Relaxed structures: In0.75Ga0.25As/In0.5Ga0.5As0.5P0.5 on In0.5Al0.5As(001)

Each layer is strained to the substrate's lattice, and an alloy is one quasirandom cell.

Bulk In0.5Ga0.5As0.5P0.5, strained in its (001) plane (8 As, 8 Ga, 8 In and 8 P atoms), relaxed in r2SCAN+rVV10:
32
Lattice="8.3099 0 0 0 8.3099 0 0 0 11.2802" pbc="T T T"
In 8.276 0.082 0.611
Ga 8.218 4.065 0.633
Ga 4.197 0.043 0.667
Ga 4.238 4.112 0.693
As 2.058 4.137 1.909
As 2.173 0.012 2.032
P 6.243 4.031 2.026
As 6.143 0.119 2.148
Ga 6.204 2.17 3.521
In 6.24 6.147 3.478
In 2.068 6.187 3.523
In 2.111 2.122 3.564
P 8.186 2.098 4.844
P 4.284 2.207 4.956
P 8.294 6.22 4.962
As 4.169 6.11 5.08
In 8.218 0.039 6.348
In 4.238 0.086 6.4
Ga 4.202 4.064 6.447
In 8.273 4.119 6.395
P 2.175 4.027 7.729
As 2.057 0.119 7.839
P 6.14 4.139 7.845
P 6.245 0.011 7.955
Ga 6.198 6.198 9.143
Ga 6.249 2.112 9.17
Ga 2.056 2.165 9.193
In 2.115 6.149 9.166
P 8.295 2.199 10.444
As 4.166 2.091 10.546
As 8.194 6.115 10.553
As 4.274 6.223 10.662

A superlattice of the two layers (36 As, 17 Ga, 31 In and 12 P atoms), relaxed in r2SCAN:
96
Lattice="8.3099 0 0 0 8.3099 0 0 0 35.1796" pbc="T T T"
In 8.283 0.026 0.731
In 4.185 0.058 0.717
Ga 4.181 4.099 0.77
In 8.301 4.142 0.767
As 2.194 4.135 2.213
As 6.13 4.149 2.242
As 2.094 0.011 2.265
As 6.22 0.004 2.313
In 2.139 2.086 3.83
In 6.177 2.095 3.844
In 2.154 6.217 3.824
In 6.172 6.213 3.837
As 0.005 2.085 5.302
As 0 6.225 5.311
As 4.155 2.074 5.501
As 4.173 6.233 5.529
Ga 4.169 0.017 6.885
In 8.285 0.012 6.868
Ga 4.17 4.136 6.877
In 8.287 4.144 6.864
As 2.177 -0.001 8.295
As 2.171 4.154 8.273
As 6.122 0.093 8.383
As 6.132 4.062 8.363
In 2.125 2.09 9.848
Ga 6.165 2.09 9.845
In 2.14 6.219 9.846
In 6.175 6.222 9.848
As 8.206 2.073 11.232
As 0.004 6.239 11.324
As 4.242 2.157 11.397
As 4.156 6.15 11.486
In 8.292 4.132 12.848
In 4.162 0.019 12.925
In 8.296 0.024 12.866
Ga 4.172 4.137 12.866
As 2.18 4.139 14.302
As 6.128 4.154 14.328
As 2.058 0.001 14.463
As 6.247 8.305 14.467
In 2.117 2.126 15.962
In 6.191 2.117 15.953
In 2.112 6.17 15.977
In 6.201 6.186 15.966
As 8.302 2.192 17.463
As 8.294 6.104 17.511
As 4.16 2.08 17.587
As 4.175 6.222 17.612
Ga 4.173 0.012 18.948
In 8.289 0.018 18.916
Ga 8.245 4.119 18.946
Ga 4.211 4.135 18.96
As 2.069 4.148 20.226
As 2.174 0.005 20.343
P 6.232 4.063 20.288
As 6.132 0.098 20.415
Ga 6.201 2.175 21.769
In 2.077 6.19 21.836
In 6.227 6.15 21.775
In 2.11 2.121 21.856
P 8.175 2.1 23.112
P 4.292 2.207 23.226
P 8.288 6.22 23.246
As 4.173 6.112 23.384
In 8.214 0.044 24.622
In 4.242 0.093 24.679
Ga 4.206 4.056 24.724
In 8.268 4.116 24.669
P 2.175 4.027 25.998
As 2.056 0.123 26.108
P 6.141 4.136 26.12
P 6.247 0.013 26.229
Ga 6.251 2.111 27.439
In 2.118 6.151 27.434
Ga 6.2 6.198 27.411
Ga 2.058 2.167 27.459
P 8.296 2.198 28.701
As 4.17 2.092 28.809
As 8.194 6.115 28.817
As 4.279 6.224 28.93
In 8.278 0.087 30.147
Ga 4.202 0.047 30.211
Ga 4.248 4.109 30.237
Ga 8.215 4.06 30.168
As 2.057 4.134 31.427
As 2.172 0.021 31.56
P 6.253 4.024 31.577
As 6.152 0.134 31.688
In 2.057 6.184 33.026
In 6.26 6.158 32.999
In 2.106 2.132 33.088
Ga 6.213 2.169 33.09
P 8.212 2.1 34.415
P 4.26 2.21 34.497
P 8.306 6.226 34.489
As 4.167 6.11 34.554
